Relaxed structures from a DFT study of an O vacancy near the interface of amorphous Al2O3 on amorphous SiO2

They can include metastable forms and reference structures, such as a clean host or a free molecule. Learned potentials proposed many of the starting structures, and made any amorphous part.

A periodic cell (Al52O147Si35, charge +2), relaxed in r2SCAN:
234
Lattice="11 0 0 0 11 0 0 0 24.3453" pbc="T T T"
Al 2.11 3.091 0.008
O 0.753 2.063 0.232
Al 6.335 3.755 0.243
O 3.918 9.265 0.225
Si 8.98 5.187 0.299
Si 7.019 7.112 0.322
O 3.387 6.082 0.41
O 2.022 10.745 0.604
Al 6.318 0.486 0.742
Al 0.334 0.429 0.929
Al 10.327 2.911 0.886
O 7.911 4.132 1.057
Al 9.818 7.824 1.055
O 8.023 8.248 1.076
O 9.519 1.448 1.321
O 6.274 6.237 1.436
O 4.71 0.919 1.488
O 9.541 6.096 1.546
O 1.887 8.198 1.488
Al 3.547 10.556 1.468
O 2.799 3.156 1.63
O 5.627 3.611 1.842
Al 2.493 6.542 1.808
O 7.38 10.86 2.091
Al 4.336 2.552 2.245
O 10.887 3.525 2.434
O 1.251 5.478 2.443
O 10.53 8.512 2.467
Al 7.38 9.069 2.612
O 0.449 10.923 2.642
Al 8.447 1.219 2.682
Al 10.394 5.236 2.844
Al 1.216 9.28 2.795
Al 7.155 4.231 2.875
Al 5.406 6.754 2.889
O 5.8 8.454 2.89
Al 1.596 3.687 2.983
O 3.055 10.121 3.081
O 3.627 6.562 3.236
O 7.167 2.311 3.386
O 8.77 4.536 3.569
O 1.677 2.024 3.803
O 6.21 5.467 3.913
O 8.395 8.508 3.946
O 4.414 2.361 3.997
Al 0.297 0.968 4.066
O 9.495 1.229 4.081
O 10.323 6.28 4.244
Al 10.216 8.024 4.224
O 2.499 4.216 4.427
O 0.996 8.607 4.425
Al 5.946 1.732 4.528
Al 3.871 10.406 4.622
O 5.585 10.988 4.708
Al 3.011 5.838 4.805
Al 2.918 2.5 5.076
Al 9.144 5.212 5.217
Al 9.379 2.229 5.55
O 3.568 8.899 5.53
O 2.946 0.609 5.589
O 10.951 2.942 5.564
O 0.228 10.929 5.552
Al 6.176 5.921 5.705
Al 7.881 8.194 5.667
O 7.973 6.376 5.829
O 4.369 5.713 5.851
Al 1.877 8.4 5.912
O 8.4 3.625 5.965
O 1.99 6.668 6.132
O 6.087 7.738 6.077
O 9.826 8.323 6.084
O 7.98 9.984 6.079
O 6.538 1.752 6.235
Al 6.564 10.951 6.283
Al 9.708 10.326 6.485
Al 1.61 0.164 6.649
O 10.276 5.4 6.626
O 3.452 3.024 6.7
Al 4.71 8.541 6.83
O 9.287 1.118 6.882
Al 10.965 3.855 7.042
O 6.089 4.563 6.957
Al 7.163 3.216 7.121
Al 4.324 4.555 7.304
O 1.713 9.509 7.34
O 5.574 10.012 7.268
Al 9.815 6.816 7.604
O 1.502 4.241 7.717
O 1.251 1.446 7.766
Al 1.838 5.951 7.84
O 10.169 10.381 8.21
Al 2.483 2.82 8.316
Al 10.487 1.243 8.403
O 10.084 3.049 8.375
O 3.529 5.838 8.364
O 0.426 6.898 8.453
O 8.764 8.048 8.479
O 3.996 8.706 8.473
O 8.681 5.612 8.697
O 7.326 3.217 8.904
O 4.248 3.547 8.954
Al 2.445 9.366 9.019
Al 5.698 9.544 9.013
Al 8.935 9.636 9.233
O 7.324 10.36 9.258
Al 8.966 3.982 9.377
Al 7.742 6.939 9.399
O 6.227 7.875 9.612
O 5.055 0.06 9.72
Al 5.803 3.595 9.843
O 1.899 2.702 9.99
O 2.435 10.841 9.973
O 10.827 0.97 10.21
Al 3.688 5.31 10.178
O 1.748 5.422 10.207
Al 0.677 6.843 10.247
O 1.903 8.17 10.273
O 5.605 5.245 10.373
Al 6.665 0.596 10.517
Al 1.576 1.198 10.867
O 8.29 1.194 10.882
O 9.808 4.115 10.895
O 9.472 9.815 10.852
O 5.906 2.358 11.102
O 7.777 6.679 11.126
O 4.012 6.839 11.128
Al 4.029 10.806 11.139
Si 9.626 0.36 11.226
Al 5.866 6.926 11.232
O 10.295 7.21 11.153
Al 1.49 3.922 11.326
Si 2.927 7.948 11.611
O 3.317 4.122 11.693
O 3.688 9.285 11.863
O 5.81 10.884 11.947
O 3.063 0.928 12.113
Si 9.05 7.029 12.145
O 0.918 2.307 12.243
O 7.606 3.932 12.171
Si 9.184 4.242 12.398
Si 6.442 2.935 12.593
O 10.137 0.565 12.739
O 0.89 4.908 12.656
O 1.964 7.336 12.727
O 6.029 7.745 12.777
O 9.257 5.708 13.047
O 8.591 8.214 13.13
O 5.329 3.861 13.313
Si 3.719 4.016 13.292
Si 10.752 1.939 13.359
O 9.708 3.143 13.426
Si 6.106 0.222 13.51
O 6.872 1.667 13.5
Si 1.642 5.967 13.582
Si 3.243 1.089 13.752
Si 7.099 8.391 13.792
O 3.132 2.682 14.02
O 3.09 5.312 14.037
O 6.922 9.996 14.113
O 4.67 0.482 14.197
O 2.158 0.219 14.555
O 0.711 6.448 14.785
O 0.099 1.646 14.9
O 7.052 7.708 15.253
Si 1.057 0.611 15.684
Si 0.031 6.512 16.231
O 0.325 10.322 16.286
O 9.859 5.399 16.413
O 10.367 7.964 16.53
Si 6.91 7.827 16.85
O 1.76 1.365 16.903
O 1.212 6.275 17.299
O 5.432 7.334 17.276
O 7.189 9.393 17.317
Si 10.746 9.283 17.383
O 7.819 6.672 17.526
O 8.237 1.148 17.672
Si 8.864 5.468 17.696
O 1.788 3.777 17.793
O 8.208 3.968 17.903
O 3.298 8.421 18.067
Si 8.03 10.548 18.131
Si 1.857 2.242 18.227
O 9.515 9.942 18.188
Si 1.938 5.288 18.327
O 3.482 5.774 18.402
Si 4.306 7.185 18.389
Si 8.027 2.507 18.595
O 0.755 8.86 18.57
O 3.284 1.957 18.938
O 9.768 5.983 18.943
O 6.53 2.253 19.218
Si 2.237 8.957 19.153
O 0.735 1.76 19.34
O 2.494 10.498 19.5
O 7.284 10.74 19.586
O 1.165 5.3 19.767
O 9.035 2.519 19.907
O 4.901 7.346 19.917
Si 3.291 0.776 20.038
Si 6.302 0.92 20.123
Si 10.697 5.805 20.239
O 4.808 0.364 20.262
O 2.487 8.037 20.475
Si 0.792 1.444 20.944
O 9.803 4.816 21.16
O 10.943 7.05 21.203
Si 3.898 7.62 21.164
O 2.386 1.298 21.325
Si 9.573 3.255 21.25
O 0.009 0.157 21.537
O 6.564 1.339 21.659
O 0.016 2.652 21.695
O 4.421 8.927 22.03
O 3.78 6.345 22.155
O 9.729 9.05 22.153
O 8.447 3.022 22.431
Si 10.912 7.967 22.5
Si 7.663 1.651 22.736
Si 10.013 10.54 22.66
O 1.377 8.6 22.824
O 8.68 0.436 22.876
O 2.759 4.082 23.189
Si 3.84 5.304 23.4
Si 5.136 9.133 23.447
O 5.297 4.58 23.526
O 6.003 7.803 23.674
O 7.993 6.133 23.79
O 6.037 10.402 23.806
O 10.481 7.303 23.911
O 10.149 4.244 24.142
O 6.831 1.974 24.183
O 10.583 10.342 24.172
Al 2.105 9.064 24.269

A periodic cell (Al52O147Si35, charge +2), relaxed in r2SCAN:
234
Lattice="11 0 0 0 11 0 0 0 24.3453" pbc="T T T"
O 0.405 2.137 0.051
O 3.836 9.408 0.234
Si 7.068 7.126 0.287
Al 6.522 4.265 0.374
O 3.353 6.165 0.406
O 8.409 4.123 0.578
O 1.895 10.84 0.568
Al 6.284 0.543 0.729
Al 9.991 3.046 0.848
Al 0.192 0.555 0.924
Al 9.857 7.944 1.016
O 8.051 8.262 1.027
O 6.42 6.025 1.32
O 9.424 1.46 1.384
Al 3.437 10.782 1.423
O 4.708 1.021 1.48
O 9.617 6.184 1.455
O 1.803 8.234 1.485
O 2.894 3.373 1.729
Al 2.448 6.567 1.808
O 5.91 3.608 1.9
O 7.303 10.841 2.114
Al 4.379 2.718 2.17
O 10.834 3.615 2.307
O 1.191 5.591 2.5
O 10.473 8.602 2.469
Al 7.353 9.057 2.571
O 0.39 10.996 2.632
Al 8.379 1.161 2.74
O 5.837 8.277 2.693
Al 1.601 3.73 2.846
Al 10.371 5.288 2.796
Al 5.399 6.612 2.783
Al 1.17 9.367 2.781
O 3.005 10.199 3.027
Al 7.084 4.083 3.212
O 3.635 6.535 3.197
O 8.728 4.54 3.529
O 7.154 2.25 3.576
O 1.607 2.076 3.779
O 8.338 8.54 3.939
O 4.404 2.452 3.979
O 6.149 5.436 3.957
Al 0.249 1.026 4.069
O 9.444 1.206 4.116
O 10.217 6.323 4.209
Al 10.169 8.066 4.208
O 2.372 4.263 4.441
O 0.949 8.655 4.403
Al 5.826 1.706 4.597
Al 3.786 10.45 4.593
O 5.515 10.968 4.734
Al 2.954 5.854 4.766
Al 2.855 2.581 5.011
Al 9.099 5.242 5.195
O 3.511 8.936 5.501
O 2.89 0.654 5.562
Al 9.296 2.231 5.556
O 10.865 2.94 5.567
O 0.179 10.958 5.557
Al 6.103 5.962 5.732
Al 7.834 8.211 5.656
O 4.3 5.742 5.848
O 7.911 6.391 5.821
O 8.303 3.642 5.926
Al 1.822 8.44 5.89
O 1.935 6.709 6.104
O 6.032 7.771 6.063
O 9.781 8.338 6.075
O 7.933 9.994 6.088
O 6.439 1.75 6.298
Al 6.517 10.954 6.314
Al 9.663 10.351 6.478
Al 1.569 0.202 6.632
O 10.222 5.412 6.604
O 3.389 3.049 6.679
Al 4.646 8.571 6.807
O 9.209 1.134 6.901
Al 10.913 3.866 7.028
O 6.028 4.591 6.967
Al 7.095 3.233 7.125
Al 4.258 4.568 7.289
O 1.674 9.542 7.327
O 5.524 10.014 7.285
Al 9.774 6.829 7.591
O 1.441 4.264 7.715
O 1.2 1.466 7.768
Al 1.791 5.975 7.782
O 10.127 10.395 8.204
Al 2.427 2.84 8.3
Al 10.437 1.258 8.399
O 10.034 3.065 8.369
O 3.463 5.845 8.357
O 0.388 6.902 8.44
O 8.727 8.053 8.478
O 3.944 8.699 8.461
O 8.649 5.619 8.696
O 7.281 3.235 8.905
O 4.196 3.56 8.949
Al 2.398 9.375 9.003
Al 5.653 9.53 9.015
Al 8.899 9.643 9.225
O 7.282 10.352 9.258
Al 8.926 3.991 9.38
Al 7.71 6.944 9.401
O 6.189 7.869 9.618
O 5.014 0.051 9.721
Al 5.752 3.594 9.838
O 1.857 2.709 9.986
O 2.394 10.842 9.974
O 10.785 0.98 10.209
Al 3.639 5.309 10.164
O 1.706 5.422 10.24
Al 0.642 6.841 10.231
O 1.862 8.176 10.26
O 5.563 5.24 10.377
Al 6.627 0.587 10.509
O 9.439 9.815 10.846
Al 1.537 1.202 10.855
O 8.251 1.189 10.879
O 9.78 4.109 10.899
O 5.875 2.353 11.095
O 7.744 6.67 11.127
O 3.976 6.84 11.113
O 10.264 7.203 11.147
Al 3.987 10.802 11.133
Si 9.589 0.361 11.222
Al 5.827 6.914 11.231
Al 1.457 3.92 11.332
Si 2.89 7.948 11.591
O 3.291 4.108 11.689
O 3.651 9.282 11.861
O 5.779 10.873 11.944
O 3.036 0.93 12.112
Si 9.02 7.019 12.14
O 0.889 2.293 12.249
O 7.585 3.92 12.179
Si 9.163 4.233 12.404
Si 6.422 2.918 12.584
O 10.095 0.561 12.74
O 0.876 4.883 12.692
O 1.935 7.328 12.709
O 5.995 7.723 12.787
O 9.235 5.702 13.049
O 8.56 8.204 13.128
O 5.309 3.836 13.313
Si 3.702 4.004 13.282
Si 10.725 1.927 13.364
O 9.691 3.14 13.441
Si 6.08 0.211 13.503
O 6.857 1.65 13.49
Si 1.651 5.961 13.571
Si 3.222 1.089 13.747
Si 7.068 8.377 13.791
O 3.103 2.68 14.026
O 3.102 5.316 14.024
O 6.884 9.981 14.117
O 4.649 0.485 14.197
O 2.148 0.209 14.562
O 0.763 6.465 14.799
O 0.076 1.616 14.908
O 7.038 7.702 15.26
Si 1.037 0.577 15.683
Si 0.104 6.465 16.244
O 0.317 10.273 16.279
O 9.949 5.331 16.392
O 10.423 7.896 16.591
O 1.728 1.298 16.938
Si 6.957 7.774 16.859
O 1.285 6.198 17.31
O 5.505 7.266 17.344
Si 10.803 9.234 17.406
O 7.26 9.325 17.37
O 7.881 6.589 17.467
Si 8.928 5.396 17.647
O 8.349 1.067 17.68
O 1.847 3.696 17.844
O 8.315 3.885 17.874
O 3.359 8.337 18.101
Si 8.107 10.479 18.175
Si 1.911 2.157 18.257
Si 2.012 5.218 18.341
O 9.585 9.864 18.254
O 3.552 5.698 18.441
Si 4.373 7.114 18.446
Si 8.147 2.435 18.576
O 0.838 8.844 18.582
O 3.349 1.863 18.939
O 9.801 5.908 18.92
O 6.659 2.22 19.21
Si 2.312 8.889 19.186
O 0.811 1.678 19.416
O 2.612 10.419 19.552
O 7.39 10.719 19.636
O 1.214 5.24 19.775
O 9.198 2.461 19.89
O 4.937 7.296 19.977
Si 3.415 0.702 20.059
Si 6.426 0.92 20.166
Si 10.743 5.754 20.193
O 4.937 0.347 20.298
O 2.511 7.973 20.516
Si 0.939 1.368 21.003
O 10.952 7.018 21.138
Si 9.692 3.191 21.231
O 9.881 4.761 21.16
Si 3.923 7.551 21.228
O 2.513 1.211 21.36
O 0.033 0.25 21.725
O 6.692 1.45 21.657
O 0.291 2.762 21.714
O 4.408 8.881 22.081
O 9.784 9.036 22.117
O 3.801 6.27 22.179
Si 10.901 7.903 22.444
O 8.751 2.844 22.494
Si 7.731 1.616 22.833
Si 10.002 10.489 22.75
O 8.63 0.292 22.899
O 1.312 8.505 22.923
O 2.492 4.202 23.156
Al 0.986 3.461 23.362
Si 3.716 5.239 23.462
Si 5.08 9.16 23.515
O 5.168 4.502 23.666
O 7.988 6.191 23.657
O 10.307 7.124 23.792
O 5.902 7.812 23.826
O 6.014 10.414 23.811
O 10.581 4.466 23.93
O 6.957 1.95 24.233
Si 9.353 5.496 24.314
Al 2.053 9.14 24.31
O 10.496 10.213 24.29

A periodic cell (Al52O147Si35, charge +2), relaxed in r2SCAN:
234
Lattice="11 0 0 0 11 0 0 0 24.3453" pbc="T T T"
O 7.132 1.761 0.011
Si 7.036 7.172 0.23
O 3.073 6.039 0.272
O 3.988 9.143 0.318
Si 8.9 5.088 0.367
O 2.083 10.655 0.533
Al 5.986 4.533 0.563
Al 0.415 0.403 0.78
Al 6.348 0.444 0.799
Al 10.595 2.883 0.794
O 7.718 4.223 1.124
Al 9.831 7.705 1.122
O 8.032 8.169 1.104
O 6.053 6.271 1.208
O 9.742 1.419 1.256
O 1.87 8.126 1.521
Al 3.571 10.554 1.476
O 4.764 0.873 1.554
O 9.556 5.993 1.572
O 2.796 3.134 1.727
Al 2.429 6.445 1.812
O 5.543 3.723 2.021
O 7.483 10.791 2.092
Al 4.285 2.546 2.244
O 10.968 3.485 2.375
O 10.512 8.478 2.489
O 0.501 10.871 2.531
Al 8.558 1.2 2.554
O 1.237 5.492 2.629
Al 7.424 9.048 2.648
O 5.854 8.39 2.838
Al 1.222 9.232 2.788
Al 10.428 5.142 2.9
Al 5.403 6.723 2.876
Al 1.675 3.609 2.963
Al 7.194 4.089 2.96
O 3.062 10.077 3.08
O 3.649 6.491 3.175
O 7.205 2.222 3.323
O 8.826 4.401 3.607
O 1.657 1.958 3.899
O 6.306 5.505 3.863
Al 0.316 0.868 3.984
O 9.542 1.219 4.013
O 4.44 2.268 4.018
O 8.41 8.482 3.984
O 10.264 6.246 4.258
Al 10.22 7.982 4.252
O 0.991 8.58 4.426
Al 5.976 1.629 4.465
O 2.526 4.146 4.468
Al 3.881 10.373 4.62
O 5.621 10.889 4.683
Al 2.993 5.784 4.757
Al 2.954 2.452 5.087
Al 9.152 5.165 5.251
Al 9.396 2.247 5.476
O 10.896 3.078 5.527
O 3.577 8.86 5.529
O 0.238 10.888 5.517
O 2.995 0.558 5.628
Al 6.184 5.907 5.689
Al 7.889 8.161 5.697
O 4.374 5.699 5.796
O 7.972 6.344 5.843
Al 1.885 8.377 5.904
O 8.361 3.597 5.964
O 1.983 6.64 6.099
O 6.093 7.718 6.094
O 9.836 8.285 6.119
O 7.997 9.954 6.106
O 6.54 1.699 6.193
Al 6.568 10.908 6.27
Al 9.719 10.33 6.475
Al 1.611 0.148 6.628
O 3.465 2.996 6.729
O 10.26 5.416 6.67
O 9.335 1.126 6.817
Al 4.71 8.518 6.842
O 6.07 4.54 6.941
Al 7.124 3.171 7.097
Al 10.952 3.871 7.051
Al 4.309 4.56 7.277
O 1.704 9.491 7.333
O 5.58 9.989 7.273
Al 9.816 6.85 7.604
O 1.24 1.442 7.74
O 1.497 4.242 7.721
Al 1.828 5.954 7.802
O 10.154 10.397 8.209
Al 2.473 2.821 8.303
O 3.521 5.864 8.329
Al 10.482 1.25 8.377
O 10.072 3.047 8.377
O 0.436 6.912 8.452
O 8.76 8.058 8.504
O 3.991 8.71 8.485
O 8.653 5.619 8.709
O 7.301 3.196 8.888
O 4.226 3.603 8.983
Al 2.431 9.356 9.012
Al 5.694 9.555 9.017
Al 8.928 9.652 9.24
O 7.32 10.379 9.269
Al 8.939 3.984 9.356
Al 7.731 6.947 9.409
O 6.221 7.893 9.633
O 5.049 0.079 9.715
Al 5.798 3.61 9.84
O 1.899 2.705 9.98
O 2.422 10.835 9.965
Al 3.694 5.313 10.146
O 10.816 0.982 10.204
O 1.754 5.425 10.212
Al 0.677 6.842 10.239
O 1.899 8.172 10.288
O 5.62 5.263 10.374
Al 6.66 0.614 10.518
Al 1.564 1.203 10.845
O 8.281 1.207 10.913
O 9.755 4.12 10.889
O 9.467 9.831 10.863
O 5.897 2.38 11.111
O 7.779 6.708 11.141
O 4.009 6.836 11.132
Al 4.015 10.804 11.118
Si 9.624 0.377 11.233
Al 5.863 6.936 11.245
O 10.309 7.219 11.169
Al 1.502 3.934 11.32
Si 2.926 7.948 11.618
O 3.312 4.127 11.709
O 3.689 9.287 11.864
O 5.803 10.89 11.942
O 3.061 0.937 12.09
O 0.921 2.329 12.227
O 7.573 3.962 12.219
Si 9.056 7.043 12.151
Si 9.157 4.257 12.395
Si 6.417 2.948 12.608
O 10.154 0.587 12.747
O 0.878 4.922 12.652
O 1.981 7.347 12.761
O 6.028 7.736 12.809
O 9.256 5.719 13.053
O 8.596 8.218 13.157
Si 10.76 1.975 13.344
O 5.302 3.859 13.348
Si 3.693 4.013 13.307
O 9.698 3.159 13.42
Si 6.094 0.225 13.503
O 6.848 1.675 13.512
Si 1.622 5.974 13.59
Si 3.236 1.08 13.723
Si 7.101 8.4 13.807
O 3.11 2.665 14.025
O 3.05 5.294 14.073
O 6.916 10.007 14.116
O 4.652 0.468 14.193
O 2.134 0.194 14.502
O 0.674 6.462 14.795
O 0.146 1.728 14.892
O 7.061 7.753 15.295
Si 1.088 0.662 15.643
Si 10.983 6.595 16.229
O 0.288 10.454 16.318
O 9.8 5.504 16.468
O 10.354 8.067 16.528
O 1.919 1.391 16.823
Si 6.869 7.899 16.879
O 1.148 6.367 17.323
O 5.373 7.441 17.285
Si 10.697 9.394 17.382
O 7.125 9.466 17.361
O 7.758 6.753 17.608
O 8.144 1.22 17.69
O 1.883 3.854 17.665
Si 8.823 5.563 17.765
O 8.197 4.046 17.993
Si 1.923 2.324 18.103
O 3.293 8.634 18.115
O 9.456 10.035 18.193
Si 7.958 10.622 18.168
Si 1.921 5.353 18.281
O 3.422 5.933 18.403
Si 4.257 7.34 18.41
Si 8.002 2.565 18.632
O 0.724 9.027 18.576
O 3.255 2.071 19.002
O 9.732 6.075 19.017
O 0.707 1.818 19.132
Si 2.188 9.097 19.19
O 6.539 2.354 19.342
O 7.226 10.826 19.636
O 1.119 5.195 19.698
O 2.389 10.648 19.676
O 9.099 2.478 19.889
O 4.837 7.468 19.94
Si 3.281 0.906 20.103
Si 6.303 1.019 20.252
Si 10.705 5.772 20.256
O 4.77 0.497 20.369
O 2.411 8.129 20.463
Si 0.654 1.347 20.658
O 10.881 0.103 21.241
O 9.808 4.759 21.155
Si 3.804 7.678 21.183
Si 9.532 3.219 21.258
O 0.085 6.894 21.306
O 2.217 1.487 21.365
O 0.093 2.619 21.603
O 6.519 1.424 21.785
O 9.835 8.939 22.025
O 3.657 6.362 22.087
O 4.311 8.967 22.082
O 8.537 2.884 22.456
Si 10.987 7.896 22.542
Si 9.997 10.456 22.493
O 8.632 0.275 22.62
Al 1.569 2.703 22.787
O 2.484 4.1 22.833
Si 7.691 1.555 22.858
O 1.453 8.507 22.864
Si 3.539 5.248 23.285
O 4.993 4.552 23.538
O 6.121 7.875 23.503
Si 5.125 9.141 23.457
O 7.971 6.081 23.809
O 5.981 10.424 23.814
O 10.47 7.31 23.945
O 10.662 10.393 23.948
O 10.04 4.165 24.128
O 0.831 1.993 24.216
Al 2.193 8.938 24.316

A periodic cell (Al52O147Si35), relaxed in r2SCAN:
234
Lattice="11 0 0 0 11 0 0 0 24.3453" pbc="T T T"
Al 2.762 2.671 0.058
O 3.008 6.332 0.202
Si 7.124 7.298 0.237
O 1.11 1.935 0.328
Al 6.158 3.922 0.316
Si 8.975 5.143 0.366
O 4.236 8.777 0.368
O 2.39 10.305 0.573
Al 0.907 0.232 0.758
Al 10.596 2.814 0.762
O 9.397 1.647 1.128
O 7.769 4.261 1.079
O 6.123 6.502 1.194
Al 9.845 7.754 1.204
O 8.102 8.276 1.21
O 9.623 6.008 1.627
O 1.89 8.008 1.648
Al 3.852 10.082 1.597
O 4.999 0.423 1.689
O 2.835 3.38 1.754
Al 2.458 6.365 1.885
O 5.562 3.882 1.982
O 0.003 3.511 2.348
Al 8.544 1.249 2.54
O 0.676 10.885 2.517
O 10.546 8.528 2.568
O 7.478 10.834 2.671
Al 5.514 6.763 2.816
Al 7.43 9.08 2.766
Al 1.278 9.185 2.845
Al 4.188 3.403 2.858
Al 7.22 4.097 2.916
O 1.352 5.45 2.936
Al 10.395 5.106 2.961
O 5.826 8.462 2.995
O 7.174 2.258 3.14
Al 1.608 3.583 3.067
O 3.761 6.417 3.125
Al 5.934 0.905 3.211
O 3.095 9.858 3.166
O 8.828 4.373 3.643
Al 0.362 0.856 3.948
O 9.646 1.322 3.939
O 4.552 2.016 3.852
O 6.334 5.509 3.872
O 1.685 2.016 4.018
O 8.419 8.382 4.039
O 3.073 4.021 4.199
O 10.265 6.235 4.294
Al 10.218 7.97 4.291
O 1.005 8.528 4.482
O 5.586 10.794 4.625
Al 3.052 5.761 4.692
Al 3.922 10.197 4.673
Al 3.211 2.202 5.072
Al 9.179 5.154 5.299
Al 9.398 2.355 5.365
O 10.842 3.343 5.392
O 0.271 10.856 5.456
O 3.034 0.432 5.633
O 3.576 8.718 5.602
Al 6.228 5.889 5.7
Al 7.889 8.179 5.74
O 4.391 5.691 5.789
O 8.01 6.347 5.896
Al 1.879 8.278 5.943
O 8.356 3.623 6.016
O 1.976 6.521 6.055
O 7.978 10.005 6.079
O 6.121 7.672 6.158
O 9.848 8.309 6.155
Al 6.504 10.996 6.187
Al 9.694 10.399 6.411
Al 1.606 0.088 6.603
O 6.542 1.626 6.625
O 9.504 1.212 6.695
O 3.473 2.974 6.671
O 10.289 5.468 6.721
Al 4.74 8.456 6.89
Al 10.948 3.905 7.022
O 6.085 4.565 6.988
Al 7.105 3.14 7.127
Al 4.327 4.548 7.248
O 5.589 9.954 7.219
O 1.688 9.447 7.342
Al 9.82 6.91 7.592
O 1.271 1.42 7.691
O 1.514 4.207 7.686
Al 1.819 5.919 7.792
O 10.111 10.457 8.159
Al 10.498 1.283 8.311
Al 2.493 2.792 8.26
O 3.517 5.863 8.308
O 10.103 3.075 8.361
O 0.469 6.952 8.432
O 8.751 8.1 8.493
O 3.994 8.721 8.516
O 8.702 5.675 8.73
O 7.345 3.281 8.936
O 4.227 3.599 8.95
Al 2.425 9.348 9.012
Al 5.69 9.599 8.972
Al 8.909 9.697 9.196
Al 8.965 4.027 9.333
O 7.3 10.389 9.286
Al 7.734 6.98 9.389
O 6.214 7.908 9.605
O 5.025 0.1 9.697
Al 5.812 3.635 9.807
O 1.907 2.696 9.945
O 2.406 10.83 9.96
Al 3.689 5.317 10.119
O 10.812 1.006 10.16
O 1.739 5.424 10.172
Al 0.672 6.852 10.216
O 1.884 8.182 10.3
O 5.595 5.276 10.364
Al 6.642 0.637 10.486
Al 1.554 1.205 10.819
O 9.485 9.845 10.811
O 8.269 1.212 10.903
O 9.789 4.131 10.873
O 5.887 2.395 11.082
O 7.767 6.719 11.122
O 3.989 6.844 11.114
Al 4.006 10.808 11.106
Si 9.623 0.391 11.184
Al 5.846 6.955 11.204
O 10.306 7.224 11.156
Al 1.49 3.932 11.28
Si 2.917 7.957 11.618
O 3.304 4.128 11.673
O 3.679 9.296 11.868
O 5.788 10.911 11.92
O 3.043 0.931 12.087
Si 9.045 7.048 12.129
O 0.915 2.334 12.197
O 7.583 3.965 12.184
Si 9.166 4.263 12.367
Si 6.421 2.957 12.571
O 0.888 4.926 12.618
O 10.157 0.585 12.698
O 1.979 7.355 12.766
O 6.01 7.759 12.766
O 9.251 5.724 13.03
O 8.581 8.222 13.133
Si 10.752 1.969 13.311
O 5.305 3.871 13.308
Si 3.696 4.017 13.268
O 9.698 3.16 13.392
Si 6.087 0.238 13.479
O 6.844 1.688 13.485
Si 1.626 5.967 13.572
Si 3.227 1.087 13.72
Si 7.081 8.406 13.777
O 3.114 2.678 13.997
O 3.065 5.299 14.036
O 6.909 10.015 14.085
O 4.651 0.48 14.178
O 2.14 0.221 14.531
O 0.678 6.412 14.782
O 0.11 1.698 14.854
O 7.012 7.737 15.248
Si 1.04 0.647 15.647
Si 10.987 6.536 16.22
O 0.258 10.381 16.234
O 9.804 5.445 16.444
O 10.342 8.006 16.462
Si 6.851 7.862 16.845
O 1.754 1.391 16.866
O 1.148 6.309 17.309
O 5.383 7.322 17.26
Si 10.684 9.332 17.324
O 7.095 9.439 17.295
O 7.785 6.741 17.543
O 8.185 1.2 17.655
Si 8.827 5.534 17.745
O 1.673 3.791 17.785
O 8.168 4.032 17.941
O 3.213 8.371 17.985
O 9.432 9.967 18.111
Si 7.955 10.597 18.102
Si 1.792 2.253 18.209
Si 1.85 5.297 18.332
Si 4.229 7.155 18.349
O 3.412 5.739 18.356
O 0.695 8.937 18.511
Si 7.98 2.552 18.607
O 3.216 2.002 18.939
O 9.727 6.079 18.983
Si 2.188 8.97 19.076
O 6.47 2.293 19.187
O 0.659 1.735 19.278
O 2.542 10.498 19.369
O 7.212 10.778 19.551
O 1.091 5.332 19.774
O 8.978 2.533 19.912
O 4.779 7.316 19.885
Si 3.24 0.787 20.011
Si 6.266 0.974 20.131
O 4.763 0.437 20.288
Si 10.634 5.84 20.303
O 2.376 8.053 20.4
Si 0.693 1.446 20.896
O 9.698 4.821 21.137
Si 3.737 7.527 21.124
O 2.277 1.224 21.269
Si 9.523 3.253 21.275
O 10.903 7.024 21.331
O 10.793 0.218 21.423
O 6.6 1.413 21.623
O 0.008 2.707 21.636
O 3.537 6.186 21.992
O 4.292 8.705 22.096
O 9.794 9.066 22.261
O 8.463 2.977 22.478
Si 10.968 7.978 22.625
Si 9.957 10.605 22.692
Si 7.587 1.67 22.839
O 1.492 8.461 22.909
O 8.538 0.375 22.953
O 2.6 4.031 23.34
Si 3.579 5.296 23.359
Si 5.153 9.165 23.371
O 5.382 10.73 23.431
O 6.483 8.255 23.469
O 5.099 4.773 23.621
O 8.112 6.221 23.843
O 6.538 2.166 24.072
O 10.549 7.367 24.055
O 10.737 10.549 24.087
O 10.116 4.199 24.16
Al 4.96 1.17 24.32
Al 2.43 8.463 24.341
